Relaxed structures: Pm-3m Rb3AuO(100) on F-43m GaAs(100)

2 cells of Rb3AuO(100) on 4 of GaAs(100), with [001] along [001]; the film is strained by +3.4% and +3.4% in the plane and −1.0% along its normal. The learned potential PET-MAD placed the film on the substrate, for up to three pairs of terminations. DFT then relaxed up to 6 Å on each side of the interface, with the rest of the substrate held and the rest of the film rigid, and the same atoms of each slab alone.

The interface (32 As, 10 Au, 32 Ga, 10 O and 30 Rb atoms), relaxed in r2SCAN+rVV10:
114
Lattice="3.9949 3.9949 0 -7.9899 7.9899 0 0 0 61.44" pbc="T T F"
Ga 0.001 -0.001 6.824
Ga -3.994 3.994 6.824
As -0.006 2.286 6.919
As -0.003 5.702 6.918
As -4.001 6.281 6.919
As -3.998 9.697 6.918
Ga 1.994 1.995 8.426
Ga -2.001 5.99 8.426
Ga 1.993 5.991 8.425
Ga -2.002 9.986 8.425
As -2 3.992 9.874
As 1.999 3.991 9.873
As -5.995 7.987 9.874
As -1.996 7.986 9.873
Ga 0 0 11.281
Ga -3.995 3.995 11.281
Ga 0 3.995 11.281
Ga -3.995 7.99 11.281
As 0 1.997 12.694
As -3.995 5.992 12.694
As 0 5.992 12.694
As -3.995 9.987 12.694
Ga -1.998 1.998 14.106
Ga 1.997 1.998 14.106
Ga -5.992 5.992 14.106
Ga -1.998 5.992 14.106
As -1.998 3.995 15.519
As 1.997 3.995 15.519
As -5.992 7.99 15.519
As -1.998 7.99 15.519
Ga 0 0 16.931
Ga -3.995 3.995 16.931
Ga 0 3.995 16.931
Ga -3.995 7.99 16.931
As 0 1.997 18.344
As -3.995 5.992 18.344
As 0 5.992 18.344
As -3.995 9.987 18.344
Ga -1.998 1.998 19.756
Ga 1.998 1.997 19.756
Ga -5.992 5.992 19.756
Ga -1.998 5.992 19.756
As -1.998 3.995 21.168
As 1.997 3.995 21.168
As -5.992 7.99 21.168
As -1.998 7.99 21.168
Ga -4.001 4.034 22.597
Ga -0.011 3.991 22.561
Ga -3.985 7.952 22.586
Ga -3.99 11.927 22.574
As 0.067 1.994 23.992
As -0.113 5.989 23.959
As -3.897 9.949 23.975
As -4.059 6.004 24.052
Ga 1.919 5.905 25.266
Ga -2.095 6.083 25.494
Ga -5.763 9.825 25.479
Ga -6.015 6.059 25.59
Ga 0.089 3.511 26.261
As -2.167 3.892 26.802
As 2.327 3.981 26.81
As -1.976 8.063 27.016
As -6.175 8.041 27.054
Au -4.05 5.333 28.404
Ga -4.035 7.849 28.404
Rb -0.106 5.799 28.489
Rb 1.532 2.521 29.788
O -4.21 8.651 30.042
Rb -6.456 6.72 30.29
Rb -2.179 3.195 30.833
O -0.083 4.858 30.861
Rb -2.074 6.823 31.022
Rb -4.194 8.777 33.098
Au 0.182 0.705 33.18
Rb 0.688 4.387 33.22
Au -4.324 5.004 33.245
Rb -2.02 2.731 35.8
Rb 1.975 2.731 35.8
O -0.023 4.728 35.8
Rb -6.015 6.726 35.8
Rb -2.02 6.726 35.8
O -4.018 8.723 35.8
Au -0.023 0.733 38.504
Au -4.018 4.728 38.504
Rb -0.023 4.728 38.504
Rb -4.018 8.723 38.504
Rb -2.02 2.731 41.208
Rb 1.975 2.731 41.208
O -0.023 4.728 41.208
Rb -6.015 6.726 41.208
Rb -2.02 6.726 41.208
O -4.018 8.723 41.208
Au -0.023 0.733 43.912
Au -4.018 4.728 43.912
Rb -0.023 4.728 43.912
Rb -4.018 8.723 43.912
Rb -2.02 2.731 46.616
Rb 1.975 2.731 46.616
O -0.023 4.728 46.616
Rb -6.015 6.726 46.616
Rb -2.02 6.726 46.616
O -4.018 8.723 46.616
Au -4.076 4.78 49.2
Au 0.011 0.688 49.316
Rb 0.098 4.575 49.309
Rb -4.106 8.802 49.308
Rb -1.927 6.622 51.526
Rb -6.02 6.728 51.724
O -0.01 4.73 51.97
Rb 1.883 2.82 52.147
O -3.843 8.55 52.097
Rb -1.918 2.629 52.564
Au -7.607 8.316 54.326
Rb -4.162 8.859 54.6

The strained slab of Pm-3m Rb3AuO(100) alone (10 Au, 10 O and 30 Rb atoms), relaxed in r2SCAN+rVV10:
50
Lattice="3.9949 3.9949 0 -7.9899 7.9899 0 0 0 40.32" pbc="T T F"
Rb -0.212 4.912 6.792
Au -3.648 4.352 7.103
Rb -5.932 6.632 8.822
Rb -2.151 6.847 9.158
O 0.126 4.573 9.281
O -4.034 8.73 9.407
Rb -2.05 2.746 9.654
Rb 2.053 2.627 9.849
Rb -0.161 4.84 12.043
Au -3.989 4.682 12.094
Rb -3.853 8.556 12.05
Au -0.114 0.799 12.191
Rb -2.043 2.73 14.745
Rb 1.952 2.73 14.745
O -0.045 4.728 14.745
Rb -6.038 6.725 14.745
Rb -2.043 6.725 14.745
O -4.04 8.723 14.745
Au -0.045 0.733 17.449
Au -4.04 4.728 17.449
Rb -0.045 4.728 17.449
Rb -4.04 8.723 17.449
Rb -2.043 2.73 20.153
Rb 1.952 2.73 20.153
O -0.045 4.728 20.153
Rb -6.038 6.725 20.153
Rb -2.043 6.725 20.153
O -4.04 8.723 20.153
Au -0.045 0.733 22.857
Au -4.04 4.728 22.857
Rb -0.045 4.728 22.857
Rb -4.04 8.723 22.857
Rb -2.043 2.73 25.561
Rb 1.952 2.73 25.561
O -0.045 4.728 25.561
Rb -6.038 6.725 25.561
Rb -2.043 6.725 25.561
O -4.04 8.723 25.561
Au -4.098 4.779 28.145
Au -0.012 0.687 28.261
Rb 0.076 4.575 28.253
Rb -4.128 8.801 28.253
Rb -1.95 6.621 30.471
Rb -6.043 6.728 30.668
O -0.033 4.729 30.915
O -3.865 8.549 31.042
Rb 1.861 2.819 31.092
Rb -1.941 2.628 31.509
Au -7.63 8.315 33.271
Rb -4.185 8.858 33.545

The interface (32 As, 10 Au, 32 Ga, 10 O and 30 Rb atoms), relaxed in r2SCAN+rVV10:
114
Lattice="3.9949 3.9949 0 -7.9899 7.9899 0 0 0 64" pbc="T T F"
Ga 0.001 -0.001 7.23
Ga -3.994 3.994 7.23
As -0.006 2.286 7.325
As -0.003 5.702 7.325
As -4.001 6.281 7.325
As -3.998 9.697 7.325
Ga 1.994 1.995 8.833
Ga -2.001 5.99 8.833
Ga 1.993 5.991 8.832
Ga -2.002 9.986 8.832
As -2 3.992 10.28
As 1.999 3.991 10.279
As -5.995 7.987 10.28
As -1.996 7.986 10.279
Ga 0 0 11.688
Ga -3.995 3.995 11.688
Ga 0 3.995 11.688
Ga -3.995 7.99 11.688
As 0 1.997 13.1
As -3.995 5.992 13.1
As 0 5.992 13.1
As -3.995 9.987 13.1
Ga -1.998 1.998 14.513
Ga 1.997 1.998 14.513
Ga -5.992 5.992 14.513
Ga -1.998 5.992 14.513
As -1.998 3.995 15.925
As 1.997 3.995 15.925
As -5.992 7.99 15.925
As -1.998 7.99 15.925
Ga 0 0 17.337
Ga -3.995 3.995 17.337
Ga 0 3.995 17.337
Ga -3.995 7.99 17.337
As 0 1.997 18.75
As -3.995 5.992 18.75
As 0 5.992 18.75
As -3.995 9.987 18.75
Ga -1.998 1.998 20.162
Ga 1.998 1.997 20.162
Ga -5.992 5.992 20.162
Ga -1.998 5.992 20.162
As -1.998 3.995 21.575
As 1.997 3.995 21.575
As -5.992 7.99 21.575
As -1.998 7.99 21.575
Ga 0.004 3.992 22.983
Ga -3.995 7.998 22.981
Ga 0 7.987 22.985
Ga -3.998 11.977 22.997
As 0.018 2.006 24.413
As -4.017 5.995 24.366
As -0.02 5.98 24.404
As -3.98 9.981 24.403
Ga -1.999 2.034 25.815
Ga -2.06 6.029 25.807
Ga -5.954 9.926 25.846
Ga -1.98 9.968 25.833
As -1.749 7.959 27.249
As 2.283 4.018 27.336
Ga -0.012 4.073 27.317
As -6.168 7.946 27.302
As -2.302 4.016 27.362
Ga -3.932 8.154 28.198
Rb -5.409 5.68 30.042
O -3.991 8.459 29.96
Rb 1.701 1.906 30.066
Rb -0.411 4.729 32.489
Rb -3.787 8.119 32.615
Au -0.177 0.356 32.769
Au -4.143 4.442 33.154
Rb 1.817 2.413 35.04
O -0.198 4.468 35.071
Rb -2.085 2.361 35.211
O -4.173 8.441 35.211
Rb -6.231 6.508 35.252
Rb -2.168 6.436 35.467
Au -0.161 0.447 37.876
Au -4.156 4.442 37.876
Rb -0.161 4.442 37.876
Rb -4.156 8.437 37.876
Rb -2.159 2.445 40.58
Rb 1.836 2.444 40.58
O -0.161 4.442 40.58
Rb -6.154 6.439 40.58
Rb -2.159 6.439 40.58
O -4.156 8.437 40.58
Au -0.161 0.447 43.284
Au -4.156 4.442 43.284
Rb -0.161 4.442 43.284
Rb -4.156 8.437 43.284
Rb -2.159 2.445 45.988
Rb 1.836 2.444 45.988
O -0.161 4.442 45.988
Rb -6.154 6.439 45.988
Rb -2.159 6.439 45.988
O -4.156 8.437 45.988
Au -0.161 0.447 48.692
Au -4.156 4.442 48.692
Rb -0.161 4.442 48.692
Rb -4.156 8.437 48.692
Rb 1.83 2.456 51.063
Rb -6.121 6.416 51.276
O -0.159 4.455 51.423
O -4.177 8.472 51.449
Rb -2.254 2.551 51.507
Rb -2.132 6.42 51.537
Au -0.069 0.364 53.617
Au -4.412 4.705 53.947
Rb 0.481 3.807 54.01
Rb -4.377 8.66 53.973
Rb -2.018 6.293 56.085
O -0.313 4.583 56.35
Rb -1.86 2.153 56.639

The strained slab of Pm-3m Rb3AuO(100) alone (10 Au, 10 O and 30 Rb atoms), relaxed in r2SCAN+rVV10:
50
Lattice="3.9949 3.9949 0 -7.9899 7.9899 0 0 0 40.32" pbc="T T F"
Rb -5.883 6.134 6.804
O -4.32 8.553 7.124
Rb 1.973 2.268 7.378
Rb -3.509 7.755 9.426
Au -0.44 0.687 9.515
Rb -0.388 4.632 9.495
Au -4.057 4.308 9.869
Rb 1.855 2.389 11.89
Rb -6.257 6.508 11.905
O -0.195 4.441 12.021
O -4.162 8.41 12.033
Rb -2.132 2.382 12.166
Rb -2.177 6.421 12.382
Au -0.168 0.412 14.751
Au -4.162 4.407 14.751
Rb -0.167 4.407 14.751
Rb -4.162 8.402 14.751
Rb -2.165 2.41 17.455
Rb 1.83 2.409 17.455
O -0.167 4.407 17.455
Rb -6.16 6.404 17.455
Rb -2.165 6.404 17.455
O -4.162 8.402 17.455
Au -0.168 0.412 20.159
Au -4.162 4.407 20.159
Rb -0.167 4.407 20.159
Rb -4.162 8.402 20.159
Rb -2.165 2.41 22.863
Rb 1.83 2.409 22.863
O -0.167 4.407 22.863
Rb -6.16 6.404 22.863
Rb -2.165 6.404 22.863
O -4.162 8.402 22.863
Au -0.168 0.412 25.567
Au -4.162 4.407 25.567
Rb -0.167 4.407 25.567
Rb -4.162 8.402 25.567
Rb 1.823 2.421 27.938
Rb -6.127 6.381 28.152
O -0.166 4.42 28.298
O -4.184 8.437 28.324
Rb -2.26 2.516 28.382
Rb -2.139 6.385 28.413
Au -0.075 0.329 30.493
Au -4.418 4.67 30.822
Rb -4.384 8.625 30.848
Rb 0.475 3.772 30.885
Rb -2.024 6.258 32.96
O -0.319 4.548 33.226
Rb -1.866 2.118 33.515

The interface (32 As, 10 Au, 32 Ga, 10 O and 30 Rb atoms), relaxed in r2SCAN+rVV10:
114
Lattice="3.9949 3.9949 0 -7.9899 7.9899 0 0 0 64" pbc="T T F"
As 0.002 5.972 6.513
As -3.993 9.967 6.513
Ga -1.498 5.989 8.298
Ga 1.494 5.989 8.305
Ga -5.493 9.984 8.298
Ga -2.501 9.984 8.305
As -1.999 3.994 9.625
As 1.998 3.991 9.626
As -5.993 7.989 9.625
As -1.997 7.986 9.626
Ga 0 0.022 11.058
Ga -3.995 4.017 11.058
Ga -0.001 3.974 11.057
Ga -3.996 7.969 11.057
As 0 1.997 12.473
As -3.995 5.992 12.473
As 0 5.992 12.473
As -3.995 9.987 12.473
Ga -1.998 1.998 13.885
Ga 1.997 1.998 13.885
Ga -5.992 5.992 13.885
Ga -1.998 5.992 13.885
As -1.998 3.995 15.297
As 1.997 3.995 15.297
As -5.992 7.99 15.297
As -1.998 7.99 15.297
Ga 0 0 16.71
Ga -3.995 3.995 16.71
Ga 0 3.995 16.71
Ga -3.995 7.99 16.71
As 0 1.997 18.122
As -3.995 5.992 18.122
As 0 5.992 18.122
As -3.995 9.987 18.122
Ga -1.998 1.998 19.535
Ga 1.998 1.997 19.535
Ga -5.992 5.992 19.535
Ga -1.998 5.992 19.535
As -1.998 3.995 20.947
As 1.997 3.995 20.947
As -5.992 7.99 20.947
As -1.998 7.99 20.947
Ga 0 0 22.36
Ga -3.995 3.995 22.36
Ga 0 3.995 22.36
Ga -3.995 7.99 22.36
As 0.001 5.995 23.74
As -4.004 9.982 23.734
As -0.015 2.001 23.802
As -3.987 5.993 23.816
Ga -1.94 6.002 25.207
Ga 1.951 5.986 25.197
Ga -5.968 10.002 25.171
Ga -2.052 9.977 25.176
As -1.933 3.992 26.635
As 2.001 3.988 26.64
As -6.069 7.997 26.576
As -1.966 8.006 26.654
Ga -4.049 7.32 27.694
Ga -3.917 4.75 27.801
Ga 0.035 3.363 27.925
Ga -0.017 0.492 27.975
As 0.025 1.967 29.84
As -4.117 6.16 29.896
Rb 0.026 6.101 30.352
Rb -3.612 9.521 30.46
O -2.639 6.57 30.706
Rb 0.445 1.934 33.336
Rb -3.466 5.848 33.321
Au 0.517 5.949 33.796
Au -3.541 10.016 33.812
O 0.481 1.96 35.953
O -3.492 5.966 35.974
Rb -5.485 7.959 36.024
Rb -1.518 7.964 36.008
Rb -1.503 3.968 36.055
Rb 2.471 3.961 36.054
Rb 0.48 1.944 38.675
Rb -3.515 5.939 38.675
Au 0.48 5.939 38.675
Au -3.514 9.934 38.675
O 0.48 1.944 41.379
Rb -1.517 3.942 41.379
Rb 2.478 3.942 41.379
O -3.515 5.939 41.379
Rb -5.512 7.937 41.379
Rb -1.517 7.937 41.379
Rb 0.48 1.944 44.083
Rb -3.515 5.939 44.083
Au 0.48 5.939 44.083
Au -3.514 9.934 44.083
O 0.48 1.944 46.786
Rb -1.517 3.942 46.786
Rb 2.478 3.942 46.786
O -3.515 5.939 46.786
Rb -5.512 7.937 46.786
Rb -1.517 7.937 46.786
Rb 0.48 1.944 49.49
Rb -3.515 5.939 49.49
Au 0.48 5.939 49.49
Au -3.514 9.934 49.49
Rb -5.519 7.949 51.862
Rb -1.484 7.914 52.075
O 0.482 1.957 52.222
O -3.536 5.974 52.248
Rb -1.491 3.922 52.336
Rb 2.383 4.048 52.305
Au -3.422 9.851 54.416
Au 0.225 6.202 54.745
Rb 1.123 1.31 54.808
Rb -3.736 6.163 54.772
Rb -1.376 3.796 56.883
O 0.329 2.086 57.149
Rb 2.777 3.651 57.438
